Relaxed point defects in NaLaSe2 (R-3m)

Each is one defect in a periodic cell, named by the atoms that it adds and removes. Nearby atoms may have rearranged, and its site needn't be the most stable one. Unless it was free, the lattice is the bulk crystal's, which may come from another functional.

As in place of one Se atom (AsLa12Na12Se23, charge -1), loosely relaxed in r2SCAN+rVV10:
48
Lattice="-8.7028 2.5123 -6.8389 -2.1757 -8.793 -6.8389 -10.8785 1.2561 6.8389" pbc="T T T"
Na -10.877 -6.277 -13.658
La -10.87 -3.83 -10.214
As -10.875 -6.278 -8.635
Se -6.489 -6.269 -8.598
Se -13.069 -2.48 -8.604
Se -8.674 -2.486 -8.6
Na -13.001 -5.054 -6.894
Na -8.746 -5.043 -6.887
Na -17.423 -5.026 -6.84
Na -10.88 -1.234 -6.84
Se -8.699 -7.541 -5.08
Se -4.372 -7.522 -5.095
Se -19.56 -3.752 -5.111
Se -15.23 -3.769 -5.091
Se -10.882 -3.76 -5.085
Se -6.529 -3.769 -5.087
Se -13.054 -0.001 -5.082
Se -8.701 -0.024 -5.09
La -4.33 -2.503 -3.45
La -15.248 -6.284 -3.438
La -10.867 -6.271 -3.436
La -6.526 -6.289 -3.417
La -17.416 -2.52 -3.428
La -13.048 -2.506 -3.436
La -8.71 -2.515 -3.42
La -15.214 1.259 -3.433
La -10.826 1.296 -3.371
La -6.574 1.301 -3.373
Se -13.053 -5.034 -1.78
Se -8.701 -5.026 -1.762
Se -15.227 -1.255 -1.771
Se -10.891 -1.279 -1.757
Se -6.51 -1.284 -1.768
Se -2.172 -1.248 -1.767
Se -17.412 2.518 -1.782
Se -13.085 2.514 -1.751
Na -8.702 0.051 -0.054
Na -15.216 -3.772 0.002
Na -10.884 -3.778 -0.008
Na -6.52 -3.762 -0.003
Na -17.402 0.014 0
Na -13.058 -0.004 0.003
Na -4.354 0.008 0.002
Se -13.051 -2.521 1.744
Se -15.237 1.262 1.746
Se -8.704 -2.507 1.751
Se -10.876 1.26 1.76
La -10.898 -1.266 3.402

As in place of one Se atom (AsLa12Na12Se23, charge +3), loosely relaxed in r2SCAN+rVV10:
48
Lattice="-8.7028 2.5123 -6.8389 -2.1757 -8.793 -6.8389 -10.8785 1.2561 6.8389" pbc="T T T"
La -10.949 -3.523 -10.189
As -9.216 -5.923 -9.255
Se -6.919 -6.335 -8.632
Se -8.734 -2.343 -8.551
Se -13.115 -2.53 -8.511
Na -17.238 -5.091 -6.909
Na -11.001 -1.3 -6.836
Na -13.282 -4.926 -6.679
Na -8.666 -4.74 -6.569
Se -8.897 -0.149 -5.219
Se -8.762 -7.508 -5.076
Se -10.969 -3.8 -5.073
Se -13.161 -0.009 -5.1
Se -4.305 -7.497 -4.996
Se -15.367 -3.756 -5.001
Se -6.499 -3.729 -5.027
Se -19.726 -3.959 -4.775
La -6.432 0.642 -4.067
La -11.018 1.181 -3.607
La -15.22 -6.311 -3.46
La -6.57 -6.291 -3.407
La -8.784 -2.603 -3.385
La -13.126 -2.537 -3.398
La -15.273 1.289 -3.352
La -10.898 -6.271 -3.34
La -4.325 -2.546 -3.331
La -17.445 -2.413 -3.341
Se -10.885 -1.194 -1.804
Se -6.587 -1.245 -1.826
Se -12.967 2.484 -1.796
Se -13.131 -5.021 -1.705
Se -8.735 -5.045 -1.672
Se -15.252 -1.272 -1.743
Se -2.239 -1.18 -1.707
Se -17.395 2.55 -1.608
Na -17.38 -0.142 -0.135
Na -12.884 -0.031 -0.07
Na -6.64 -3.76 0.041
Na -10.899 -3.609 -0.04
Na -4.506 -0.037 0.018
Na -0.14 0.006 -0.007
Na -15.156 -3.666 0.1
Na -8.679 -0.147 0.081
Se -14.923 1.056 1.56
Se -13.007 -2.474 1.793
Se -8.756 -2.492 1.822
Se -10.851 1.318 1.754
La -10.875 -1.143 3.5

As in place of one Se atom (AsLa12Na12Se23, charge +2, atomic moments summing to 0.5 μB), loosely relaxed in r2SCAN+rVV10:
48
Lattice="-8.7028 2.5123 -6.8389 -2.1757 -8.793 -6.8389 -10.8785 1.2561 6.8389" pbc="T T T"
Se -9.147 -5.272 -11.35
La -11.121 -3.321 -10.312
As -10.32 -5.958 -9.28
Se -6.538 -6.377 -8.588
Se -8.787 -2.472 -8.583
Se -13.192 -2.447 -8.514
Na -17.239 -5.124 -6.937
Na -8.598 -4.961 -6.764
Na -15.327 -1.307 -6.776
Na -10.892 -1.25 -6.81
Na -13.219 -4.904 -6.741
Se -8.741 -7.553 -5.107
Se -4.371 -7.466 -5.064
Se -10.912 -3.791 -5.111
Se -6.502 -3.76 -5.067
Se -8.659 -0.055 -5.073
Se -13.051 0.003 -5.083
Se -15.329 -3.755 -5.015
La -10.897 1.248 -3.567
La -6.265 0.824 -3.492
La -15.167 -6.284 -3.399
La -10.874 -6.278 -3.405
La -6.599 -6.286 -3.423
La -8.738 -2.573 -3.429
La -13.07 -2.519 -3.413
La -4.334 -2.499 -3.418
La -15.237 1.25 -3.406
La -17.457 -2.542 -3.275
Se -15.253 -1.271 -1.765
Se -10.849 -1.177 -1.816
Se -12.967 2.495 -1.809
Se -13.027 -5.012 -1.711
Se -8.748 -5.047 -1.696
Se -6.542 -1.4 -1.679
Se -2.187 -1.257 -1.747
Se -17.381 2.528 -1.707
Na -10.888 -3.573 -0.091
Na -12.938 0.057 -0.08
Na -15.249 -3.761 -0.043
Na -17.401 -0.031 -0.042
Na -4.367 -0.004 0.034
Na -0.077 -0.038 -0.001
Na -8.68 -0.201 0.094
Se -13.021 -2.318 1.636
Se -15.039 1.184 1.625
Se -10.822 1.288 1.718
Se -8.736 -2.599 1.826
La -10.853 -1.2 3.445
